Relaxed surfaces of Ag3Po2 (Pmma)

Miller indices refer to the conventional cell with roughly a = 6.2 Å, b = 6.4 Å, c = 6.7 Å. A slab's termination, or an adsorbate's site, needn't be the most stable one. Unless it was free, the lattice is the bulk crystal's, which may come from another functional.

A (001) slab with S added as an adsorbate (12 Ag, 8 Po and 1 S atoms), relaxed in RPBE with the first 10 atoms held:
21
Lattice="6.343 0 0 0 6.5323 0 0 0 25.2906" pbc="T T F"
Po 4.757 3.266 5.932
Po 1.586 0 5.977
Ag 4.757 0 6.274
Ag 0.049 1.784 7.955
Ag 3.123 1.784 7.955
Ag 0.049 4.749 7.955
Ag 3.123 4.749 7.955
Ag 1.586 0 9.809
Po 4.757 0 9.94
Po 1.586 3.266 10.032
Po 4.761 3.334 12.842
Po 1.344 0.01 13.04
Ag 4.576 6.425 13.049
Ag 0.9 4.006 14.304
Ag 2.963 1.822 14.634
Ag 5.768 1.752 15.21
Ag 3.683 4.517 15.301
Ag 1.491 6.376 16.091
Po 1.475 3.002 17.056
Po 4.514 0.008 17.173
S 0.44 5.391 18.11

A (001) slab with S added as an adsorbate (12 Ag, 8 Po and 1 S atoms), relaxed in RPBE with the first 10 atoms held:
21
Lattice="6.343 0 0 0 6.5323 0 0 0 25.2906" pbc="T T F"
Po 4.757 3.266 5.932
Po 1.586 0 5.977
Ag 4.757 0 6.274
Ag 0.049 1.784 7.955
Ag 3.123 1.784 7.955
Ag 0.049 4.749 7.955
Ag 3.123 4.749 7.955
Ag 1.586 0 9.809
Po 4.757 0 9.94
Po 1.586 3.266 10.032
Po 4.757 3.469 12.83
Ag 4.757 0.225 12.963
Po 1.586 6.501 13.042
Ag 0.09 1.95 14.723
Ag 3.082 1.95 14.723
Ag 3.253 4.92 14.977
Ag 6.261 4.92 14.977
Ag 1.586 6.383 16.798
S 4.757 2.022 16.982
Po 1.586 2.778 17.163
Po 4.757 5.999 17.429

A (001) slab with S added as an adsorbate (12 Ag, 8 Po and 1 S atoms), relaxed in RPBE with the first 10 atoms held:
21
Lattice="6.343 0 0 0 6.5323 0 0 0 25.2906" pbc="T T F"
Po 4.757 3.266 5.932
Po 1.586 0 5.977
Ag 4.757 0 6.274
Ag 0.049 1.784 7.955
Ag 3.123 1.784 7.955
Ag 0.049 4.749 7.955
Ag 3.123 4.749 7.955
Ag 1.586 0 9.809
Po 4.757 0 9.94
Po 1.586 3.266 10.032
Ag 3.065 1.647 12.109
Po 1.466 5.907 12.971
Po 5.232 3.247 13.185
Ag 4.873 6.36 13.49
Ag 1.03 1.66 14.678
Ag 3.069 4.317 14.922
Ag 5.684 3.59 16.074
Po 4.219 0.404 16.49
Ag 1.574 5.98 16.962
Po 2.002 2.736 17.185
S 5.727 5.322 17.885

A (001) slab (12 Ag and 8 Po atoms), relaxed in RPBE with the first 10 atoms held:
20
Lattice="6.343 0 0 0 6.5323 0 0 0 25.2906" pbc="T T F"
Po 4.757 3.266 5.932
Po 1.586 0 5.977
Ag 4.757 0 6.274
Ag 0.049 1.784 7.955
Ag 3.123 1.784 7.955
Ag 0.049 4.749 7.955
Ag 3.123 4.749 7.955
Ag 1.586 0 9.809
Po 4.757 0 9.94
Po 1.586 3.266 10.032
Po 4.772 3.165 12.745
Po 1.599 6.431 12.89
Ag 4.771 6.413 12.997
Ag 3.237 1.682 14.841
Ag 6.305 1.682 14.839
Ag 6.309 4.635 14.845
Ag 3.242 4.637 14.853
Ag 1.599 6.427 16.523
Po 4.771 6.434 16.825
Po 1.598 3.162 16.862
